Relaxed surfaces of LiNa2TaNb2O6 (Cmcm)

Miller indices refer to the conventional cell with roughly a = 8.8 Å, b = 5.1 Å, c = 33.5 Å. A slab's termination, or an adsorbate's site, needn't be the most stable one. Unless it was free, the lattice is the bulk crystal's, which may come from another functional.

A (001) slab (6 Li, 12 Na, 12 Nb, 36 O and 6 Ta atoms), relaxed in r2SCAN with the first 51 atoms held:
72
Lattice="5.0853 0 0 -2.5426 4.4039 0 0 0 46.8273" pbc="T T F"
O 0.863 1.441 12.647
O -1.68 2.962 12.647
O 3.359 0 12.651
Ta 1.695 0 13.965
Nb -0.848 1.468 13.964
Nb 1.695 2.936 13.964
O 3.361 0 15.275
O 0.862 1.443 15.275
O -1.681 2.961 15.275
Na 0 0 16.851
Na 2.543 1.479 16.851
Na 0 2.925 16.851
O 1.724 0 18.428
O 4.224 1.443 18.428
O 1.681 2.961 18.428
Ta 3.39 0 19.738
Nb 0.848 1.468 19.738
Nb -1.695 2.936 19.738
O 1.724 0 21.048
O 4.224 1.443 21.049
O 1.681 2.961 21.049
Na 0 0 22.625
Na 2.543 1.479 22.625
Na 0 2.925 22.625
O 3.361 0 24.202
O 0.862 1.443 24.202
O -1.681 2.961 24.202
Ta 1.695 0 25.512
Nb -0.848 1.468 25.513
Nb 1.695 2.936 25.513
O 3.359 0 26.826
O 0.863 1.441 26.83
O -1.68 2.962 26.83
Li 0 0 28.114
Li 2.543 1.465 28.114
Li 0 2.939 28.114
O 1.726 0 29.403
O 4.223 1.441 29.399
O 1.68 2.962 29.399
Ta 3.39 0 30.717
Nb 0.848 1.468 30.716
Nb -1.695 2.936 30.716
O 1.724 0 32.027
O 4.224 1.443 32.027
O 1.681 2.961 32.027
Na 0 0 33.603
Na 2.543 1.479 33.603
Na 0 2.925 33.603
O 3.361 0 35.18
O 0.862 1.443 35.18
O -1.681 2.961 35.18
O 1.715 0 7.591
O 4.224 1.448 7.592
O 1.681 2.956 7.592
Ta 3.387 0 8.727
Nb 0.845 1.468 8.739
Nb 3.387 2.936 8.739
O 1.717 0 10.067
O 4.221 1.446 10.071
O 1.678 2.958 10.071
Li 5.083 0 11.33
Li 2.541 1.463 11.33
Li -0.002 2.941 11.33
Ta 1.695 0 36.49
Nb -0.848 1.468 36.491
Nb 1.695 2.936 36.491
O 3.36 0 37.805
O 0.862 1.442 37.805
O -1.68 2.962 37.805
Na 5.078 0 39.399
Na 2.546 1.474 39.399
Na 0.003 2.93 39.399

A (001) slab (12 Li, 24 Na, 24 Nb, 72 O and 12 Ta atoms), relaxed in r2SCAN with the first 114 atoms held:
144
Lattice="5.0853 0 0 0 8.8078 0 0 0 48.404" pbc="T T F"
O 1.724 0 11.647
O 4.224 1.443 11.647
O 1.681 2.961 11.647
O 4.267 4.404 11.647
O 1.681 5.847 11.647
O 4.224 7.365 11.647
Na 0 0 13.224
Na 2.543 1.479 13.224
Na 0 2.925 13.224
Na 2.543 4.404 13.224
Na 0 5.883 13.224
Na 2.543 7.329 13.224
O 3.361 0 14.801
O 0.862 1.443 14.801
O 3.404 2.961 14.801
O 0.819 4.404 14.801
O 3.404 5.847 14.801
O 0.862 7.364 14.801
Ta 1.695 0 16.111
Nb 4.237 1.468 16.112
Nb 1.695 2.936 16.112
Ta 4.238 4.404 16.111
Nb 1.695 5.872 16.112
Nb 4.237 7.34 16.112
O 3.359 0 17.425
O 0.863 1.441 17.429
O 3.405 2.962 17.429
O 0.817 4.404 17.425
O 3.405 5.845 17.429
O 0.863 7.366 17.429
Li 0 0 18.713
Li 2.543 1.465 18.713
Li 0 2.939 18.713
Li 2.543 4.404 18.713
Li 0 5.869 18.713
Li 2.543 7.343 18.713
O 1.726 0 20.001
O 4.223 1.441 19.998
O 1.68 2.962 19.998
O 4.268 4.404 20.001
O 1.68 5.845 19.998
O 4.223 7.366 19.998
Ta 3.39 0 21.315
Nb 0.848 1.468 21.314
Nb 3.391 2.936 21.314
Ta 0.848 4.404 21.315
Nb 3.391 5.872 21.314
Nb 0.848 7.34 21.314
O 1.724 0 22.625
O 4.224 1.443 22.625
O 1.681 2.961 22.625
O 4.267 4.404 22.625
O 1.681 5.847 22.625
O 4.224 7.364 22.625
Na 0 0 24.202
Na 2.543 1.479 24.202
Na 0 2.925 24.202
Na 2.543 4.404 24.202
Na 0 5.883 24.202
Na 2.543 7.329 24.202
O 3.361 0 25.779
O 0.862 1.443 25.779
O 3.404 2.961 25.779
O 0.819 4.404 25.779
O 3.404 5.847 25.779
O 0.862 7.365 25.779
Ta 1.695 0 27.089
Nb 4.237 1.468 27.089
Nb 1.695 2.936 27.089
Ta 4.238 4.404 27.089
Nb 1.695 5.871 27.089
Nb 4.237 7.34 27.089
O 3.361 0 28.399
O 0.862 1.443 28.399
O 3.404 2.961 28.399
O 0.819 4.404 28.399
O 3.404 5.847 28.399
O 0.862 7.365 28.399
Na 0 0 29.976
Na 2.543 1.479 29.976
Na 0 2.925 29.976
Na 2.543 4.404 29.976
Na 0 5.883 29.976
Na 2.543 7.329 29.976
O 1.724 0 31.553
O 4.224 1.443 31.553
O 1.681 2.961 31.553
O 4.267 4.404 31.553
O 1.681 5.847 31.553
O 4.224 7.364 31.553
Ta 3.39 0 32.863
Nb 0.848 1.468 32.864
Nb 3.391 2.936 32.864
Ta 0.848 4.404 32.863
Nb 3.391 5.872 32.864
Nb 0.848 7.34 32.864
O 1.726 0 34.177
O 4.223 1.441 34.181
O 1.68 2.962 34.181
O 4.268 4.404 34.177
O 1.68 5.845 34.181
O 4.223 7.366 34.181
Li 0 0 35.465
Li 2.543 1.465 35.465
Li 0 2.939 35.465
Li 2.543 4.404 35.465
Li 0 5.869 35.465
Li 2.543 7.343 35.465
O 0.863 1.441 36.75
O 3.405 2.962 36.75
O 3.405 5.845 36.75
O 0.863 7.366 36.75
O 3.359 0 36.753
O 0.817 4.404 36.753
Na 0.72 4.253 7.452
Na 0.716 7.515 7.483
Na 2.645 1.493 7.577
O 1.725 -0.001 9.06
O 4.229 1.442 9.089
O 1.68 2.963 9.06
O 4.282 4.397 9.089
O 1.635 5.849 9.054
O 4.241 7.371 9.09
Nb 0.839 1.468 10.334
Nb 3.398 2.944 10.336
Nb 3.388 5.871 10.31
Ta 3.398 8.8 10.334
Ta 0.846 4.405 10.356
Nb 0.846 7.339 10.36
Ta 1.696 0.001 38.049
Nb 1.696 2.935 38.043
Nb 4.24 1.468 38.094
Ta 4.23 4.396 38.071
Nb 1.704 5.872 38.07
Nb 4.23 7.347 38.067
O 3.386 2.967 39.315
O 0.818 4.403 39.344
O 3.399 5.846 39.315
O 0.862 7.366 39.344
O 3.346 8.801 39.316
O 0.908 1.445 39.35
Na 4.983 5.897 40.827
Na 1.826 3.111 40.922
Na 1.823 8.656 40.953
